Relaxed structures from a DFT study of these cases:
- a 2-atom Rh cluster on monolayer 1T-SnS2
- a single Rh adatom on monolayer 1T-SnS2
- a 3-atom Rh cluster on monolayer 1T-SnS2
- a 4-atom Rh cluster on monolayer 1T-SnS2
- a 5-atom Rh cluster on monolayer 1T-SnS2
- a 6-atom Rh cluster on monolayer 1T-SnS2

They can include metastable forms and reference structures, such as a clean host or a free molecule. Learned potentials proposed many of the starting structures, and made any amorphous part.

A slab (Rh4S32Sn16), relaxed in r2SCAN+rVV10:
52
Lattice="14.6212 0 0 7.3106 12.6623 0 0 0 21.4" pbc="T T F"
S 16.284 5.228 1.144
S 3.809 2.271 1.642
S 5.691 5.206 1.894
S 18.286 8.542 1.863
S 8.977 11.579 1.906
S 14.531 2.063 2.005
S 12.636 5.184 1.991
S 7.401 8.479 1.986
S 14.58 8.583 1.964
S 12.875 11.534 1.97
S 20.097 11.647 1.99
S 7.38 2.116 2.054
S 10.986 2.125 2.076
S 9.228 5.305 2.065
S 16.42 11.575 2.052
S 10.985 8.501 2.153
Sn 14.71 6.266 2.699
Sn 3.61 0.085 2.758
Sn 16.503 3.379 2.771
Sn 3.965 6.446 3.071
Sn 5.531 9.527 3.402
Sn 7.429 6.383 3.478
Sn 16.451 9.466 3.542
Sn 18.235 12.646 3.499
Sn 14.634 12.657 3.549
Sn 5.615 3.151 3.565
Sn 9.184 3.179 3.553
Sn 10.977 6.354 3.627
Sn 9.154 9.541 3.592
Sn 21.839 12.66 3.566
Sn 12.77 3.123 3.651
Sn 12.745 9.496 3.723
Rh 16.991 5.412 4.619
S 5.53 7.408 4.811
S 18.321 10.52 4.916
S 9.147 1.049 4.995
S 12.652 0.958 5.019
S 7.4 4.307 4.982
S 9.106 7.433 5.039
S 7.248 10.489 4.96
S 14.644 10.555 5.023
S 5.645 1.08 5.061
S 10.946 4.225 5.061
S 10.907 10.717 5.097
Rh 3.438 0.4 5.18
Rh 1.91 2.854 5.225
Rh 14.596 6.187 5.17
S 12.632 7.395 5.19
S 16.421 7.557 5.218
S 3.893 3.936 5.279
S 14.407 3.916 5.385
S 1.257 0.717 5.533

A slab (Rh4S32Sn16), relaxed in PBEsol:
52
Lattice="14.5828 0 0 7.2914 12.629 0 0 0 21.3437" pbc="T T F"
S 16.52 5.328 1.524
S 14.557 1.893 1.628
S 12.563 5.345 1.628
S 10.678 1.956 1.837
S 5.594 5.213 1.93
S 18.248 8.552 1.929
S 3.802 1.958 1.977
S 9.088 5.278 2.038
S 14.534 8.627 1.976
S 20.052 11.546 2.037
S 7.279 2.063 2.135
S 7.349 8.452 2.054
S 16.363 11.587 2.134
S 10.977 8.464 2.161
S 9.173 11.589 2.161
S 12.749 11.57 2.245
Sn 12.674 3.108 2.587
Sn 1.88 3.169 2.966
Sn 14.622 6.358 2.966
Sn 3.699 6.345 3.141
Sn 7.292 6.336 3.518
Sn 10.893 6.306 3.5
Sn 5.487 9.462 3.517
Sn 21.844 12.596 3.499
Sn 5.501 3.167 3.56
Sn 9.084 3.164 3.562
Sn 9.108 9.468 3.633
Sn 16.43 9.494 3.559
Sn 18.219 12.6 3.561
Sn 3.654 0.007 3.712
Sn 12.77 9.475 3.712
Sn 14.577 12.626 3.689
S 3.519 4.363 4.773
S 14.878 4.38 4.768
S 16.474 7.181 4.773
S 1.626 1.299 4.931
S 12.876 7.073 4.931
S 5.411 7.334 4.886
S 7.277 4.255 5.036
S 9.098 7.356 5.04
S 7.274 10.516 5.039
S 18.261 10.49 5.035
S 12.757 0.951 5.059
S 5.467 1.097 5.143
S 9.134 1.064 5.071
Rh 12.805 3.183 5.087
S 10.848 4.258 5.061
S 14.621 10.5 5.142
S 10.907 10.507 5.166
Rh 16.389 5.252 6.005
Rh 15.045 2.816 6.261
Rh 13.607 5.306 6.262

A slab (Rh4S32Sn16), relaxed in rev-vdW-DF2:
52
Lattice="14.7316 0 0 7.3658 12.7579 0 0 0 21.5616" pbc="T T F"
S 16.693 5.385 1.556
S 14.707 1.924 1.665
S 12.702 5.396 1.666
S 10.804 1.985 1.868
S 18.445 8.629 1.949
S 3.825 1.989 1.979
S 5.647 5.28 1.95
S 14.683 8.696 1.979
S 7.358 2.084 2.147
S 9.185 5.331 2.069
S 7.423 8.538 2.085
S 16.532 11.709 2.147
S 20.258 11.668 2.068
S 11.078 8.541 2.175
S 9.253 11.702 2.175
S 12.884 11.691 2.24
Sn 12.811 3.144 2.631
Sn 1.904 3.205 3.009
Sn 14.777 6.425 3.009
Sn 3.738 6.411 3.186
Sn 11.002 6.373 3.549
Sn 22.069 12.721 3.547
Sn 5.558 3.198 3.578
Sn 9.171 3.195 3.598
Sn 7.364 6.4 3.558
Sn 5.542 9.557 3.557
Sn 16.597 9.593 3.577
Sn 18.401 12.724 3.597
Sn 3.695 0.002 3.716
Sn 9.201 9.565 3.668
Sn 12.898 9.578 3.716
Sn 14.723 12.753 3.713
S 3.565 4.407 4.834
S 16.648 7.264 4.835
S 15.036 4.428 4.86
S 5.473 7.413 4.944
S 1.652 1.295 4.99
S 12.996 7.162 4.991
S 12.876 0.956 5.119
S 9.219 1.07 5.112
S 7.347 4.296 5.081
S 10.949 4.294 5.12
S 9.19 7.434 5.094
S 7.35 10.621 5.093
S 18.442 10.594 5.081
S 5.517 1.1 5.171
Rh 12.936 3.216 5.157
S 11.025 10.618 5.198
S 14.76 10.607 5.171
Rh 16.572 5.315 6.088
Rh 15.202 2.828 6.338
Rh 13.733 5.372 6.338

A slab (Rh4S32Sn16, net moment 2 μB), relaxed in PBEsol:
52
Lattice="14.5828 0 0 7.2914 12.629 0 0 0 21.3437" pbc="T T F"
S 10.991 1.879 1.626
S 8.946 5.421 1.626
S 12.897 5.341 1.667
S 7.096 1.992 1.788
S 16.475 5.279 1.95
S 14.632 8.472 1.949
S 14.692 1.953 1.968
S 3.621 2.06 2.036
S 5.441 5.3 2.018
S 10.86 8.59 1.968
S 16.424 11.534 2.018
S 12.709 11.578 2.036
S 18.3 8.461 2.102
S 7.329 8.444 2.233
S 9.054 11.542 2.232
S 20.092 11.597 2.233
Sn 9.112 3.156 2.567
Sn 12.816 3.168 3.049
Sn 10.974 6.358 3.049
Sn 14.605 6.327 3.344
Sn 10.878 -0.001 3.533
Sn 5.435 3.151 3.456
Sn 16.413 3.186 3.47
Sn 7.261 6.263 3.532
Sn 18.225 6.326 3.522
Sn 12.789 9.464 3.47
Sn 16.413 9.463 3.522
Sn 14.56 12.603 3.455
Sn 10.921 12.62 3.592
Sn 0.008 0.013 3.747
Sn 9.129 9.472 3.747
Sn 20.046 9.469 3.708
S 14.541 4.224 4.786
S 11.273 4.404 4.755
S 12.751 7.324 4.786
S 16.362 7.342 4.944
S 9.018 0.969 5.021
S 5.479 1.058 4.959
S 12.561 1.339 4.996
S 3.631 4.208 4.966
S 7.171 4.168 5.021
S 9.262 7.051 4.996
S 14.574 10.513 4.966
S 1.858 1.131 5.078
Rh 9.232 3.225 5.106
S 5.453 7.318 5.073
S 11.022 10.515 5.078
S 18.179 10.535 5.073
S 7.28 10.517 5.218
Rh 11.442 2.875 6.386
Rh 10.034 5.314 6.386
Rh 9.384 3.313 7.621

A slab (Rh4S32Sn16, net moment 2 μB), relaxed in rev-vdW-DF2:
52
Lattice="14.7316 0 0 7.3658 12.7579 0 0 0 21.5616" pbc="T T F"
S 11.101 1.906 1.635
S 9.042 5.472 1.635
S 13.035 5.399 1.688
S 7.169 2.013 1.805
S 14.842 1.984 1.99
S 16.643 5.336 1.981
S 5.494 5.354 2.042
S 14.784 8.556 1.981
S 10.98 8.672 1.99
S 16.591 11.649 2.042
S 3.653 2.082 2.063
S 18.484 8.546 2.13
S 12.838 11.691 2.063
S 7.397 8.533 2.25
S 9.15 11.662 2.255
S 20.295 11.708 2.25
Sn 9.205 3.188 2.583
Sn 12.946 3.204 3.076
Sn 11.089 6.42 3.076
Sn 14.757 6.394 3.389
Sn 5.488 3.182 3.487
Sn 16.577 3.221 3.511
Sn 12.92 9.556 3.511
Sn 14.706 12.73 3.487
Sn 7.336 6.33 3.558
Sn 18.411 6.391 3.563
Sn 16.582 9.56 3.564
Sn 11.032 12.748 3.633
Sn 18.357 12.757 3.558
Sn 20.249 9.564 3.746
Sn 0.007 0.009 3.776
Sn 9.219 9.57 3.776
S 14.698 4.274 4.843
S 11.384 4.446 4.83
S 12.892 7.403 4.843
S 5.533 1.068 5.007
S 12.689 1.343 5.042
S 3.67 4.249 5.015
S 9.349 7.128 5.042
S 16.536 7.421 4.999
S 14.722 10.622 5.015
S 9.108 0.976 5.066
S 1.87 1.137 5.127
S 7.241 4.21 5.066
S 5.516 7.394 5.12
S 11.127 10.619 5.128
S 18.368 10.648 5.121
Rh 9.326 3.258 5.151
S 7.353 10.624 5.263
Rh 11.545 2.878 6.464
Rh 10.106 5.37 6.464
Rh 9.457 3.334 7.69

A slab (Rh5S32Sn16, net moment 1 μB), relaxed in r2SCAN+rVV10:
53
Lattice="14.6212 0 0 7.3106 12.6623 0 0 0 21.4" pbc="T T F"
S 7.273 8.407 1.584
S 11.014 8.409 1.647
S 9.202 11.693 1.639
S 19.941 11.704 1.631
S 9.127 5.187 1.872
S 12.819 11.675 1.879
S 7.247 2.146 2.03
S 10.963 2.133 1.997
S 14.647 2.345 1.965
S 18.091 8.306 1.979
S 16.419 11.602 1.98
S 12.958 5.271 2.082
S 14.7 8.322 2.07
S 3.623 2.211 2.161
S 5.386 5.26 2.193
S 16.513 5.266 2.406
Sn 14.601 0.065 2.717
Sn 20.053 9.478 2.719
Sn 9.162 9.463 2.933
Sn 10.982 6.294 3.228
Sn 12.837 9.489 3.254
Sn 3.726 0.056 3.396
Sn 10.858 0.059 3.447
Sn 7.293 0.016 3.451
Sn 9.115 3.175 3.455
Sn 7.311 6.24 3.456
Sn 16.422 9.521 3.543
Sn 5.5 3.159 3.647
Sn 12.765 3.177 3.552
Sn 14.646 6.321 3.758
Sn 1.859 3.162 3.862
Sn 3.692 6.337 3.914
S 9.198 7.522 4.788
S 10.892 10.425 4.765
S 9.081 1.075 4.937
S 10.917 4.247 4.914
S 14.574 10.587 4.907
S 5.516 1.003 4.991
S 12.661 1.063 4.994
S 7.365 4.167 5.02
S 12.526 7.512 4.986
S 18.193 10.667 4.991
S 14.508 4.199 5.188
S 16.374 7.515 5.199
Rh 5.545 9.601 5.197
S 7.675 10.344 5.223
Rh 7.27 12.561 5.196
S 2.053 0.826 5.336
S 3.747 4.151 5.282
S 5.716 7.322 5.398
Rh 10.706 8.588 6.069
Rh 7.758 8.433 6.197
Rh 9.383 11.241 6.192

A slab (Rh5S32Sn16, net moment 1 μB), relaxed in r2SCAN+rVV10:
53
Lattice="14.6212 0 0 7.3106 12.6623 0 0 0 21.4" pbc="T T F"
S 14.848 2.242 1.476
S 10.839 2.137 1.607
S 20.064 11.485 1.606
S 12.808 5.51 1.914
S 9.349 11.505 1.911
S 16.252 11.494 1.875
S 7.285 2.099 2.025
S 18.253 8.424 2.023
S 3.708 2.123 2.08
S 5.524 5.299 2.079
S 9.141 5.346 2.096
S 16.486 5.315 2.08
S 7.372 8.408 2.096
S 14.557 8.412 2.12
S 12.738 11.567 2.12
S 10.918 8.415 2.269
Sn 0.043 0.031 2.58
Sn 12.841 3.186 2.582
Sn 18.159 12.594 2.937
Sn 9.107 3.225 3.43
Sn 5.518 9.44 3.427
Sn 5.505 3.192 3.548
Sn 3.689 6.337 3.547
Sn 16.4 9.428 3.502
Sn 14.538 12.654 3.504
Sn 3.649 0.028 3.597
Sn 1.925 3.222 3.572
Sn 7.312 6.332 3.607
Sn 14.642 6.311 3.598
Sn 10.955 6.301 3.74
Sn 9.106 9.503 3.743
Sn 12.763 9.48 3.664
S 12.337 0.79 4.828
S 9.237 1.086 4.782
S 18.352 10.62 4.78
S 5.521 1.08 5.028
S 7.317 4.206 5.011
S 3.734 4.266 5.036
S 5.473 7.399 5.01
S 16.488 7.407 5.028
S 14.672 10.581 5.012
Rh 14.48 0.251 5.072
S 1.958 1.161 5.107
Rh 12.938 2.916 5.074
S 10.913 4.058 5.129
S 14.777 4.28 5.108
S 12.858 7.369 5.121
S 7.135 10.589 5.133
S 10.985 10.619 5.122
S 9.066 7.342 5.177
Rh 10.948 1.591 6.256
Rh 19.655 11.843 6.25
Rh 13.359 1.378 7.242

A slab (Rh5S32Sn16, net moment 1 μB), relaxed in r2SCAN+rVV10:
53
Lattice="14.6212 0 0 7.3106 12.6623 0 0 0 21.4" pbc="T T F"
S 19.876 11.716 1.48
S 7.359 8.326 1.637
S 9.266 11.631 1.609
S 14.57 2.336 1.869
S 11.164 8.318 1.876
S 18.085 8.334 1.929
S 12.841 11.598 1.996
S 7.281 2.15 2.077
S 3.683 2.171 2.075
S 10.925 2.155 2.079
S 5.423 5.259 2.096
S 9.152 5.288 2.05
S 12.848 5.264 2.115
S 14.695 8.389 2.117
S 16.403 11.61 2.08
S 16.476 5.232 2.269
Sn 14.565 0.034 2.573
Sn 20.075 9.534 2.615
Sn 9.276 9.429 2.952
Sn 3.693 0.058 3.389
Sn 7.287 0.033 3.532
Sn 9.105 3.18 3.55
Sn 7.263 6.292 3.467
Sn 11.017 6.266 3.518
Sn 12.893 9.492 3.481
Sn 10.861 0.057 3.57
Sn 12.784 3.148 3.573
Sn 5.471 3.167 3.598
Sn 16.458 9.522 3.606
Sn 3.669 6.327 3.696
Sn 14.643 6.303 3.67
Sn 1.832 3.123 3.786
S 9.049 7.455 4.833
S 7.797 10.299 4.83
S 10.9 10.582 4.76
S 5.466 1.035 4.998
S 9.042 1.1 5.035
S 7.307 4.238 5.016
S 10.93 4.236 5.026
S 12.741 7.432 5.006
S 14.586 10.584 5.02
S 12.627 1.119 5.099
S 14.507 4.232 5.144
S 5.562 7.429 5.085
S 16.447 7.431 5.108
Rh 5.658 9.754 5.107
S 18.161 10.644 5.112
Rh 21.756 12.407 5.067
S 1.92 0.772 5.2
S 3.755 4.242 5.166
Rh 9.195 11.231 6.2
Rh 7.86 8.783 6.325
Rh 6.771 10.941 7.257

A slab (Rh5S32Sn16, net moment 3 μB), relaxed in r2SCAN+rVV10:
53
Lattice="14.6212 0 0 7.3106 12.6623 0 0 0 21.4" pbc="T T F"
S 7.545 2.246 1.401
S 3.516 2.119 1.623
S 12.732 11.482 1.623
S 8.93 11.487 1.845
S 5.462 5.505 1.94
S 16.637 11.475 1.941
S 11.038 2.123 2.049
S 14.605 2.118 2.014
S 9.185 5.332 2.049
S 10.965 8.425 2.014
S 12.856 5.312 2.079
S 16.479 5.345 2.137
S 7.239 8.409 2.127
S 14.695 8.434 2.138
S 20.04 11.561 2.127
S 18.226 8.412 2.281
Sn 7.34 0.064 2.56
Sn 5.553 3.159 2.559
Sn 10.809 12.572 2.949
Sn 16.434 3.184 3.442
Sn 12.803 9.475 3.444
Sn 9.262 3.237 3.531
Sn 12.837 3.188 3.532
Sn 11.007 6.357 3.532
Sn 9.085 9.436 3.516
Sn 21.853 12.646 3.515
Sn 10.963 0.039 3.586
Sn 7.343 6.309 3.586
Sn 14.625 6.333 3.63
Sn 20.068 9.476 3.676
Sn 3.646 6.297 3.754
Sn 16.415 9.506 3.754
S 5.015 0.785 4.803
S 1.907 1.041 4.817
S 10.993 10.628 4.817
Rh 7.168 0.334 5.05
S 12.819 1.089 5.025
Rh 5.702 2.875 5.049
S 14.659 4.2 5.021
S 11.072 4.282 5.007
S 9.18 7.391 5.025
S 12.794 7.429 5.021
S 7.309 10.551 5.037
S 9.284 1.187 5.083
S 3.643 4.005 5.121
S 7.498 4.281 5.083
S 5.529 7.343 5.124
S 14.43 10.649 5.121
S 18.262 10.613 5.124
S 16.399 7.358 5.182
Rh 3.669 1.626 6.259
Rh 12.378 11.864 6.261
Rh 6.16 1.448 7.247

A slab (Rh5S32Sn16, net moment 1 μB), relaxed in r2SCAN+rVV10:
53
Lattice="14.6212 0 0 7.3106 12.6623 0 0 0 21.4" pbc="T T F"
S 13.027 5.393 1.481
S 10.914 1.99 1.636
S 9.019 5.298 1.613
S 7.113 1.991 1.869
S 14.809 1.996 1.934
S 11.017 8.668 1.878
S 5.439 5.268 2.004
S 16.438 11.612 2.033
S 3.58 2.062 2.117
S 16.497 5.284 2.078
S 7.295 8.501 2.088
S 14.672 8.484 2.069
S 18.315 8.473 2.074
S 12.738 11.591 2.107
S 20.168 11.594 2.097
S 9.103 11.557 2.275
Sn 12.819 3.205 2.611
Sn 11.025 6.365 2.579
Sn 8.998 3.102 2.95
Sn 7.271 6.386 3.408
Sn 5.384 3.158 3.485
Sn 3.679 6.362 3.538
Sn 16.487 9.511 3.542
Sn 14.572 12.598 3.504
Sn 18.32 12.624 3.454
Sn 16.433 3.194 3.602
Sn 14.722 6.391 3.562
Sn 5.496 9.5 3.599
Sn 12.811 9.482 3.572
Sn 10.94 12.635 3.663
Sn 21.916 12.657 3.715
Sn 9.138 9.449 3.794
S 9.217 1.129 4.807
S 10.475 3.972 4.835
S 7.367 4.243 4.778
S 5.529 1.091 5.002
S 3.682 4.249 5.021
S 5.497 7.372 5.007
S 16.539 7.434 5.029
S 14.667 10.573 5.015
S 18.278 10.575 5.01
S 1.831 1.107 5.112
S 12.693 1.093 5.095
Rh 12.615 3.42 5.104
S 14.726 4.321 5.103
Rh 11.157 6.074 5.07
S 12.965 7.46 5.101
S 11.082 10.569 5.141
S 9.061 7.099 5.209
S 7.214 10.559 5.174
Rh 9.084 4.903 6.204
Rh 10.435 2.434 6.318
Rh 11.524 4.589 7.263

A slab (Rh5S32Sn16, net moment 1 μB), relaxed in r2SCAN+rVV10:
53
Lattice="14.6212 0 0 7.3106 12.6623 0 0 0 21.4" pbc="T T F"
S 10.979 8.552 1.21
S 9.085 11.601 1.192
S 13.075 11.77 1.493
S 19.961 11.536 1.825
S 3.695 2.318 1.869
S 14.622 2.274 1.883
S 14.742 8.324 1.887
S 7.212 8.295 1.966
S 18.268 8.397 2.019
S 16.519 11.669 1.978
S 11 2.137 2.114
S 7.343 2.172 2.103
S 9.056 5.262 2.143
S 12.84 5.26 2.108
S 16.406 5.281 2.123
S 5.527 5.253 2.17
Sn 12.72 9.531 2.626
Sn 7.352 12.616 2.619
Sn 10.997 12.619 2.574
Sn 9.267 9.433 2.778
Sn 10.957 6.087 3.424
Sn 16.445 9.527 3.435
Sn 7.368 0.036 3.462
Sn 1.87 3.166 3.548
Sn 20.048 9.444 3.496
Sn 18.302 12.659 3.541
Sn 5.488 3.136 3.63
Sn 9.145 3.132 3.638
Sn 12.839 3.092 3.615
Sn 18.258 6.306 3.555
Sn 7.263 6.356 3.731
Sn 14.606 6.374 3.654
Rh 10.85 8.123 4.791
S 18.214 10.559 4.941
S 5.468 0.929 4.974
S 12.896 0.976 5.033
S 9.187 1.056 5.028
S 3.661 4.219 5.038
S 14.63 4.19 5.039
S 16.457 7.441 4.996
S 14.806 10.715 4.977
S 7.329 4.183 5.118
S 11.002 4.167 5.059
S 5.347 7.362 5.056
Rh 12.718 9.894 5.124
Rh 10.853 12.221 5.056
Rh 7.574 12.448 5.067
S 1.972 1.234 5.187
S 13.014 7.593 5.322
Rh 8.951 9.951 5.254
S 6.764 10.381 5.388
S 8.763 7.6 5.452
S 10.91 10.339 6.348

A slab (Rh5S32Sn16, net moment 1 μB), relaxed in r2SCAN+rVV10:
53
Lattice="14.6212 0 0 7.3106 12.6623 0 0 0 21.4" pbc="T T F"
S 18.228 8.337 1.508
S 20.216 11.691 1.566
S 7.485 8.42 1.741
S 16.274 11.71 1.707
S 5.516 5.143 1.83
S 10.989 2.379 1.94
S 16.295 5.18 1.988
S 3.646 2.053 2.094
S 7.311 2.11 2.065
S 9.255 5.287 2.104
S 14.45 8.35 2.056
S 9.205 11.633 2.117
S 14.609 2.118 2.173
S 11.024 8.405 2.25
S 12.811 11.561 2.198
S 12.745 5.302 2.266
Sn 10.985 0.058 2.626
Sn 5.501 9.456 2.797
Sn 16.43 9.438 3.042
Sn 3.625 6.26 3.107
Sn 7.305 6.292 3.287
Sn 5.474 3.154 3.504
Sn 9.147 9.526 3.499
Sn 0.025 0.034 3.641
Sn 7.32 0.037 3.56
Sn 1.853 3.144 3.587
Sn 9.11 3.2 3.58
Sn 3.669 0.003 3.651
Sn 12.806 3.194 3.69
Sn 14.611 6.298 3.652
Sn 10.952 6.359 3.805
Sn 12.803 9.507 3.755
S 5.43 7.438 4.656
S 18.328 10.205 4.69
S 16.671 7.41 4.801
S 3.687 4.3 4.887
S 7.26 4.273 4.949
S 7.033 10.355 4.92
S 5.506 1.085 5.045
S 14.911 10.573 4.987
S 1.895 1.101 5.115
S 9.069 1.142 5.072
S 10.914 4.198 5.143
S 14.69 4.226 5.121
S 8.816 7.503 5.068
S 10.942 10.571 5.134
Rh 18.269 12.515 5.132
S 12.806 1.153 5.184
S 12.866 7.401 5.212
Rh 18.42 8.463 5.99
Rh 6.806 8.441 6.106
Rh 16.912 10.725 6.334
Rh 19.773 10.741 6.294

A slab (Rh5S32Sn16, net moment 1 μB), relaxed in r2SCAN+rVV10:
53
Lattice="14.6212 0 0 7.3106 12.6623 0 0 0 21.4" pbc="T T F"
S 5.577 5.329 1.326
S 3.625 1.948 1.487
S 16.292 5.335 1.487
S 7.551 2.021 1.873
S 18.322 8.697 1.866
S 9.295 5.207 1.997
S 14.637 8.519 2.034
S 7.329 8.613 1.993
S 12.873 11.579 2.032
S 14.398 1.984 2.065
S 12.702 5.148 2.088
S 10.99 8.454 2.083
S 8.981 11.592 2.084
S 16.525 11.651 2.353
S 10.982 1.95 2.524
S 19.972 11.704 2.521
Sn 18.29 6.37 2.642
Sn 5.522 3.16 2.651
Sn 16.401 3.14 2.899
Sn 7.392 6.38 3.114
Sn 14.567 6.308 3.25
Sn 10.92 12.631 3.24
Sn 9.151 3.208 3.63
Sn 10.991 6.367 3.594
Sn 5.524 9.489 3.622
Sn 9.183 9.502 3.591
Sn 12.814 9.509 3.574
Sn 16.449 9.507 3.606
Sn 14.63 12.656 3.608
Sn 14.622 0.012 3.803
Sn 12.805 3.161 3.805
Sn 10.978 0.007 4.323
S 3.64 4.207 4.339
S 5.325 1.291 4.723
S 5.314 7.027 4.75
S 16.591 7.127 4.712
S 2.071 1.255 4.818
S 6.925 4.259 4.752
S 14.916 4.333 4.824
S 9.126 7.381 4.948
S 12.87 7.375 4.961
S 10.993 10.626 4.957
S 14.591 10.531 5.111
S 10.964 4.329 5.158
S 7.4 10.493 5.153
S 13.159 1.267 5.431
S 8.466 1.512 5.486
S 18.34 9.746 5.481
Rh 3.731 2.673 5.917
Rh 5.055 5.026 5.948
Rh 16.98 5.057 5.92
Rh 6.544 2.577 6.124
Rh 18.297 7.547 6.124

A slab (Rh5S32Sn16, net moment 1 μB), relaxed in PBEsol:
53
Lattice="14.5828 0 0 7.2914 12.629 0 0 0 21.3437" pbc="T T F"
S 7.499 8.288 1.479
S 20.126 11.666 1.52
S 18.102 8.498 1.695
S 5.472 5.19 1.818
S 9.211 11.617 1.808
S 16.31 11.561 1.794
S 10.939 2.365 1.884
S 3.611 2.134 1.982
S 7.328 2.167 1.992
S 12.753 11.525 1.985
S 14.551 2.219 2.064
S 9.294 5.238 2.11
S 16.251 5.277 2.105
S 11.111 8.265 2.107
S 14.582 8.305 2.192
S 12.769 5.242 2.396
Sn 5.632 9.377 2.622
Sn 10.959 0.096 2.699
Sn 7.31 6.268 3.219
Sn 9.219 9.45 3.192
Sn 0.113 0.049 3.265
Sn 3.622 6.271 3.288
Sn 3.665 0.015 3.429
Sn 7.223 0.053 3.364
Sn 5.45 3.173 3.441
Sn 16.427 9.474 3.404
Sn 1.834 3.163 3.569
Sn 9.106 3.184 3.622
Sn 12.751 9.462 3.658
Sn 12.741 3.108 3.823
Sn 10.952 6.29 3.839
Sn 14.578 6.304 3.847
S 5.444 7.608 4.623
S 7.133 10.31 4.556
S 1.859 1.013 4.928
S 5.427 1.077 4.912
S 3.681 4.245 4.935
S 7.208 4.301 4.923
S 10.822 10.567 4.927
S 8.768 7.545 4.962
S 14.664 10.653 4.987
S 16.733 7.498 5.077
Rh 10.898 0.144 5.198
S 8.804 0.976 5.232
S 14.689 4.169 5.225
S 13.07 0.505 5.288
S 10.833 4.201 5.27
S 12.743 7.4 5.282
S 17.859 10.477 5.592
Rh 20.003 10.943 5.836
Rh 6.907 8.604 5.966
Rh 18.619 8.501 6.129
Rh 16.146 11.585 6.372

A slab (Rh5S32Sn16, net moment 0.9 μB), relaxed in rev-vdW-DF2:
53
Lattice="14.7316 0 0 7.3658 12.7579 0 0 0 21.5616" pbc="T T F"
S 7.564 8.382 1.489
S 20.328 11.792 1.535
S 18.289 8.578 1.695
S 5.529 5.234 1.834
S 9.31 11.74 1.843
S 16.475 11.68 1.818
S 11.025 2.373 1.89
S 3.654 2.151 2.02
S 7.401 2.178 2.02
S 12.884 11.655 2.015
S 14.726 2.238 2.089
S 9.379 5.308 2.109
S 16.426 5.321 2.125
S 11.218 8.361 2.124
S 14.727 8.391 2.2
S 12.901 5.285 2.416
Sn 5.68 9.476 2.629
Sn 11.069 0.097 2.727
Sn 7.382 6.333 3.24
Sn 9.309 9.55 3.227
Sn 0.12 0.062 3.309
Sn 3.659 6.325 3.323
Sn 7.298 0.05 3.41
Sn 16.592 9.559 3.415
Sn 3.706 0.015 3.482
Sn 5.506 3.203 3.481
Sn 1.855 3.195 3.616
Sn 9.201 3.236 3.627
Sn 12.876 9.561 3.695
Sn 12.873 3.14 3.89
Sn 11.072 6.354 3.852
Sn 14.722 6.365 3.866
S 7.188 10.408 4.613
S 5.494 7.683 4.677
S 1.888 1.026 4.992
S 5.49 1.088 4.972
S 3.727 4.282 4.989
S 7.29 4.336 4.962
S 8.861 7.612 5.004
S 10.931 10.673 4.986
S 14.821 10.752 5.04
S 16.887 7.579 5.125
Rh 11.023 0.134 5.254
S 8.91 0.976 5.298
S 14.868 4.246 5.287
S 10.889 4.279 5.318
S 12.871 7.471 5.322
S 13.209 0.498 5.384
S 18.06 10.577 5.645
Rh 20.222 11.053 5.935
Rh 6.978 8.682 6.033
Rh 18.804 8.577 6.205
Rh 16.326 11.696 6.441

A slab (Rh5S32Sn16, net moment 1 μB), relaxed in PBEsol:
53
Lattice="14.5828 0 0 7.2914 12.629 0 0 0 21.3437" pbc="T T F"
S 13.009 5.406 1.458
S 10.906 1.982 1.579
S 8.993 5.299 1.581
S 7.064 1.973 1.821
S 14.81 1.975 1.91
S 10.937 8.679 1.91
S 5.45 5.239 1.987
S 16.475 5.269 2.036
S 14.622 8.472 2.037
S 16.378 11.566 1.983
S 3.57 2.035 2.091
S 7.308 8.5 2.104
S 18.288 8.453 2.055
S 12.662 11.544 2.09
S 20.13 11.551 2.106
S 9.031 11.532 2.338
Sn 12.825 3.188 2.569
Sn 10.997 6.354 2.571
Sn 8.976 3.077 2.873
Sn 7.265 6.37 3.399
Sn 18.26 12.576 3.396
Sn 5.364 3.135 3.46
Sn 3.675 6.344 3.518
Sn 14.691 6.375 3.512
Sn 16.445 9.479 3.52
Sn 14.513 12.546 3.457
Sn 16.398 3.178 3.575
Sn 5.481 9.479 3.616
Sn 12.771 9.453 3.575
Sn 10.893 12.603 3.684
Sn 14.537 0.014 3.842
Sn 9.103 9.428 3.836
S 9.184 1.141 4.746
S 10.493 3.956 4.743
S 7.404 4.229 4.748
S 5.532 1.086 4.989
S 3.692 4.242 5.005
S 5.49 7.34 5.005
S 16.493 7.415 5.014
S 14.631 10.545 5.004
S 18.214 10.555 5.005
Rh 12.634 3.464 5.07
S 14.719 4.329 5.094
Rh 11.133 6.057 5.073
S 12.931 7.423 5.095
S 1.886 1.149 5.166
S 12.468 1.162 5.209
S 9.063 7.079 5.207
S 7.191 10.467 5.245
S 11.05 10.532 5.166
Rh 10.534 2.337 6.166
Rh 9.115 4.787 6.175
Rh 11.48 4.522 7.212
